Relaxed point defects in Zr2Fe3Mn (P63/mmc)

Each is one defect in a periodic cell, named by the atoms that it adds and removes. Nearby atoms may have rearranged, and its site needn't be the most stable one. Unless it was free, the lattice is the bulk crystal's, which may come from another functional.

One Zr vacancy (Fe24Mn8Zr15, net moment 61.7 μB), relaxed in r2SCAN:
47
Lattice="-5.0086 0 8.4278 -5.0086 0 -8.4278 5.0086 -8.6751 0" pbc="T T T"
Fe -1.277 -8.008 -6.306
Fe -2.559 -5.787 -6.321
Fe -3.772 -3.609 -6.33
Fe -5.009 -1.465 -6.317
Zr 0 -5.791 -5.068
Zr -2.506 -1.444 -4.753
Mn 0 -8.67 -4.207
Mn -2.491 -4.342 -4.242
Zr -2.488 -7.219 -3.67
Zr -5.009 -2.901 -3.66
Fe -3.757 -5.069 -2.181
Fe 0 -7.222 -2.106
Fe -1.243 -5.072 -2.134
Fe 1.243 -5.072 -2.134
Fe -2.504 -2.89 -2.124
Fe -6.27 -0.729 -2.098
Fe -3.748 -0.729 -2.098
Fe -1.257 -0.728 -2.12
Zr 0 -2.896 -0.559
Zr -2.703 -7.118 -0.472
Zr 2.703 -7.118 -0.472
Zr -5.009 -3.124 -0.471
Mn -2.453 -4.313 -0.014
Mn 2.453 -4.313 -0.014
Mn 0 -0.061 -0.002
Mn -5.009 -0.004 -0.013
Zr 0 -5.815 0.498
Zr -7.492 -1.436 0.512
Zr -2.525 -1.436 0.512
Fe -3.731 -8.008 2.122
Fe -1.26 -7.953 2.104
Fe 1.26 -7.953 2.104
Fe -2.45 -5.787 2.107
Fe -6.29 -3.572 2.105
Fe -3.728 -3.572 2.105
Fe -1.237 -3.609 2.098
Fe -5.009 -1.458 2.102
Zr 0 -5.792 3.645
Zr -2.503 -1.444 3.675
Mn -2.518 -4.342 4.186
Mn -5.009 -0.013 4.2
Zr -5.009 -2.919 4.724
Zr -2.521 -7.219 4.758
Fe -1.252 -5.069 6.247
Fe 0 -7.232 6.25
Fe -2.504 -2.89 6.304
Fe -3.751 -0.728 6.308

One Mn vacancy (Fe24Mn7Zr16, net moment 56.2 μB), relaxed in r2SCAN:
47
Lattice="-5.0086 0 8.4278 -5.0086 0 -8.4278 5.0086 -8.6751 0" pbc="T T T"
Fe -1.254 -7.953 -6.394
Fe -5.009 -1.448 -6.39
Fe -2.496 -5.797 -6.318
Fe -3.761 -3.601 -6.318
Zr 0 -5.785 -4.763
Zr -2.503 -1.444 -4.761
Mn -5.009 0.001 -4.275
Mn -2.505 -4.338 -4.214
Zr -2.503 -7.231 -3.667
Zr -5.009 -2.888 -3.682
Fe 0 -7.227 -2.118
Fe -3.761 -5.074 -2.109
Fe -1.245 -5.066 -2.103
Fe 1.245 -5.066 -2.103
Fe -2.496 -2.878 -2.11
Fe -6.269 -0.717 -2.125
Fe -3.748 -0.717 -2.125
Fe -1.254 -0.722 -2.034
Zr -2.479 -7.216 -0.529
Zr 2.479 -7.216 -0.529
Zr -5.009 -2.89 -0.548
Zr 0 -2.918 -0.527
Mn -2.504 -4.338 0
Mn 2.504 -4.338 0
Mn -5.009 0 0
Zr -5.009 -5.757 0.527
Zr 0 -5.785 0.548
Zr -7.487 -1.459 0.529
Zr -2.53 -1.459 0.529
Fe -3.754 -7.953 2.034
Fe -1.261 -7.958 2.125
Fe 1.261 -7.958 2.125
Fe -2.512 -5.797 2.11
Fe -6.253 -3.609 2.103
Fe -3.764 -3.609 2.103
Fe -1.248 -3.601 2.109
Fe -5.009 -1.448 2.118
Zr 0 -5.787 3.682
Zr -2.506 -1.444 3.667
Mn -2.503 -4.338 4.214
Mn -5.009 -0.001 4.275
Zr -2.506 -7.231 4.761
Zr -5.009 -2.89 4.763
Fe -1.248 -5.074 6.318
Fe -2.512 -2.878 6.318
Fe 0 -7.227 6.39
Fe -3.754 -0.722 6.394

One Fe vacancy (Fe23Mn8Zr16, net moment 58.1 μB), relaxed in r2SCAN:
47
Lattice="-5.0086 0 8.4278 -5.0086 0 -8.4278 5.0086 -8.6751 0" pbc="T T T"
Fe -1.249 -7.943 -6.321
Fe -2.504 -5.785 -6.321
Fe -3.758 -3.603 -6.321
Fe -5.001 -1.442 -6.321
Zr -0.035 -5.792 -4.733
Zr -2.504 -1.436 -4.747
Mn 0.012 -8.674 -4.217
Mn -2.504 -4.337 -4.211
Zr -2.504 -7.24 -3.698
Zr -5.004 -2.898 -3.672
Fe 0 -7.233 -2.107
Fe -3.761 -5.07 -2.097
Fe -1.248 -5.07 -2.097
Fe 1.248 -5.07 -2.117
Fe -2.504 -2.897 -2.095
Fe -6.263 -0.735 -2.116
Fe -3.754 -0.735 -2.098
Fe -1.255 -0.735 -2.098
Zr -2.504 -7.253 -0.609
Zr 2.504 -7.24 -0.516
Zr -5.013 -2.898 -0.542
Zr 0.005 -2.898 -0.542
Mn -4.996 -8.674 0.003
Mn -0.012 -8.674 0.003
Mn -2.504 -4.389 0.047
Zr -5.043 -5.792 0.52
Zr 0.035 -5.792 0.52
Zr -2.504 -1.453 0.534
Zr -7.513 -1.436 0.533
Fe -3.747 -7.904 2.107
Fe -1.262 -7.904 2.107
Fe 1.249 -7.943 2.107
Fe -6.26 -3.603 2.107
Fe -3.796 -3.555 2.107
Fe -1.212 -3.555 2.107
Fe -5.016 -1.442 2.107
Zr 0.035 -5.792 3.694
Zr -2.504 -1.453 3.68
Mn -0.012 -8.674 4.211
Mn -2.504 -4.389 4.167
Zr -2.504 -7.253 4.823
Zr -5.013 -2.898 4.756
Fe 0 -7.233 6.321
Fe -1.248 -5.07 6.311
Fe -2.504 -2.897 6.309
Fe -3.754 -0.735 6.312
Mn -2.504 -4.337 8.425
